Relaxed point defects in MgTe (P63mc)

Each is one defect in a periodic cell, named by the atoms that it adds and removes. Nearby atoms may have rearranged, and its site needn't be the most stable one. Unless it was free, the lattice is the bulk crystal's, which may come from another functional.

Li in place of one Mg atom (LiMg47Te48, charge -1), relaxed in r2SCAN+rVV10:
96
Lattice="0 0 14.8489 13.6805 7.8984 0 0 15.7968 0" pbc="T T T"
Li 13.666 10.513 0.026
Mg 9.111 18.415 0
Te 0.006 2.633 2.774
Te 2.277 6.585 2.788
Te 6.838 6.576 2.796
Te 11.393 6.591 2.796
Te 4.561 10.531 2.797
Te 9.12 10.522 2.787
Te 2.284 14.483 2.792
Te 6.846 14.472 2.797
Te 11.411 14.478 2.793
Te 4.564 18.42 2.795
Te 9.123 18.428 2.799
Te 13.677 18.436 2.796
Mg 2.239 1.339 3.705
Mg 0.008 5.214 3.703
Mg 4.549 5.258 3.698
Mg 9.129 5.27 3.704
Mg 2.276 9.208 3.7
Mg 6.849 9.216 3.702
Mg 11.447 9.247 3.703
Mg 4.551 13.169 3.703
Mg 9.136 13.152 3.699
Mg 6.836 17.11 3.704
Mg 11.403 17.099 3.703
Mg 13.677 21.078 3.7
Te 0.004 5.276 6.509
Te 4.563 5.266 6.5
Te 2.28 9.215 6.501
Te 6.842 9.216 6.502
Te 11.398 9.212 6.51
Te 0.001 13.163 6.503
Te 4.561 13.162 6.503
Te 9.121 13.16 6.501
Te 2.289 17.106 6.511
Te 6.844 17.112 6.503
Te 11.402 17.11 6.504
Te 9.122 21.058 6.505
Mg 0.005 2.634 7.43
Mg 2.28 6.581 7.432
Mg 6.842 6.581 7.422
Mg 11.403 6.586 7.431
Mg 0 10.532 7.426
Mg 4.561 10.53 7.422
Mg 9.128 10.528 7.433
Mg 2.281 14.482 7.435
Mg 6.844 14.477 7.425
Mg 11.406 14.474 7.431
Mg 4.56 18.427 7.431
Mg 9.124 18.426 7.427
Te 0.006 2.631 10.211
Te 2.277 6.584 10.221
Te 6.837 6.575 10.217
Te 11.4 6.584 10.219
Te -0.001 10.537 10.222
Te 4.562 10.531 10.217
Te 9.124 10.522 10.219
Te 2.281 14.482 10.222
Te 6.848 14.471 10.22
Te 11.405 14.477 10.219
Te 4.565 18.425 10.22
Te 9.123 18.426 10.224
Mg 9.124 5.267 11.148
Mg 2.278 9.213 11.147
Mg 6.845 9.211 11.144
Mg 4.556 13.166 11.147
Mg 2.279 1.322 11.201
Mg 0.001 5.255 11.198
Mg 4.552 5.259 11.153
Mg 11.416 9.218 11.199
Mg -0.001 13.173 11.156
Mg 9.131 13.152 11.153
Mg 6.839 17.107 11.151
Mg 11.403 17.104 11.151
Te 2.231 1.325 13.949
Te 4.542 5.251 13.941
Te 2.269 9.211 13.936
Te 6.818 9.201 13.934
Te 11.422 9.223 13.947
Te 4.552 13.148 13.937
Te 13.673 13.104 13.945
Te 9.113 13.151 13.942
Te 6.834 17.103 13.94
Te 11.386 17.1 13.941
Te 9.107 21.043 13.938
Te 13.666 21.053 13.944
Mg 2.216 6.549 14.823
Mg 6.818 6.563 14.843
Mg 11.38 6.627 14.832
Mg 4.547 10.521 14.847
Mg 9.149 10.485 14.823
Mg 11.444 14.438 14.83
Mg 2.273 14.523 14.827
Mg 6.839 14.466 14.845
Mg 4.5 18.385 14.833
Mg 13.667 18.427 14.844

Li in place of one Mg atom (LiMg47Te48, charge +1), relaxed in r2SCAN+rVV10:
96
Lattice="0 0 14.8489 13.6805 7.8984 0 0 15.7968 0" pbc="T T T"
Mg 2.23 6.604 0.023
Mg 6.829 6.617 0.048
Mg 2.113 14.338 0.017
Mg 6.82 14.529 0.046
Mg 9.138 18.511 0.02
Mg 11.566 22.245 0.031
Mg 11.422 14.5 0.051
Mg 13.671 18.229 0.067
Mg 4.928 2.906 0.213
Mg 8.66 10.825 0.248
Li 13.668 10.998 0.348
Te 2.28 6.567 2.807
Te 6.812 6.558 2.824
Te 4.568 10.537 2.785
Te 2.255 14.461 2.784
Te 6.843 14.461 2.826
Te 11.37 14.46 2.832
Te 9.09 18.431 2.803
Te 13.665 18.371 2.836
Te 11.405 22.368 2.795
Te 9.12 10.485 2.89
Te 13.664 10.565 2.939
Te 4.517 18.378 2.869
Mg 2.296 9.194 3.72
Mg 4.541 13.16 3.722
Mg 11.36 17.089 3.741
Mg 13.671 21.016 3.717
Mg 9.117 21.058 3.723
Mg 2.192 1.275 3.756
Mg 4.529 5.246 3.762
Mg 6.789 9.181 3.78
Mg 11.45 9.184 3.761
Mg 9.116 13.149 3.786
Mg 13.671 13.193 3.775
Mg 6.849 17.088 3.766
Te 4.554 5.231 6.549
Te 9.107 5.266 6.506
Te 2.298 9.228 6.503
Te 11.372 9.188 6.54
Te 4.557 13.167 6.506
Te 13.671 13.256 6.544
Te 2.281 17.086 6.529
Te 11.354 17.129 6.522
Te 13.669 21.029 6.495
Te 6.833 9.208 6.564
Te 9.104 13.132 6.568
Te 6.819 17.117 6.554
Mg 13.667 10.581 7.276
Mg 2.303 6.611 7.441
Mg 6.834 6.563 7.442
Mg 4.553 10.546 7.443
Mg 2.257 14.448 7.406
Mg 6.827 14.477 7.442
Mg 13.67 18.396 7.41
Mg 11.401 22.345 7.412
Mg 9.124 10.505 7.502
Mg 11.362 14.511 7.452
Mg 4.531 18.405 7.49
Mg 9.099 18.448 7.456
Te -0.001 2.767 10.061
Te 2.306 6.597 10.222
Te 6.835 6.555 10.238
Te 4.58 10.549 10.238
Te 2.245 14.424 10.196
Te 6.842 14.465 10.239
Te 11.357 14.496 10.234
Te 13.671 18.349 10.196
Te 11.421 22.317 10.203
Te 9.201 10.463 10.318
Te 4.478 18.364 10.309
Te 9.099 18.447 10.251
Mg 2.099 1.27 10.995
Mg 11.587 9.162 10.999
Mg 4.545 5.235 11.104
Mg 2.297 9.216 11.139
Mg 6.852 9.2 11.095
Mg 9.12 13.129 11.123
Mg 4.549 13.18 11.132
Mg 13.671 13.247 11.136
Mg 6.824 17.107 11.109
Mg 13.675 20.96 11.112
Mg 9.124 5.276 11.164
Mg 11.372 17.109 11.164
Te 1.416 1.114 13.795
Te 12.283 9.019 13.801
Te 4.537 5.326 13.913
Te 2.323 9.208 13.926
Te 6.806 9.23 13.913
Te 9.112 13.225 13.929
Te 4.522 13.266 13.94
Te 13.664 13.278 13.893
Te 6.845 17.142 13.922
Te 13.673 20.788 13.896
Te 9.15 5.374 13.959
Te 11.327 17.1 13.951
Mg 4.517 10.606 14.844
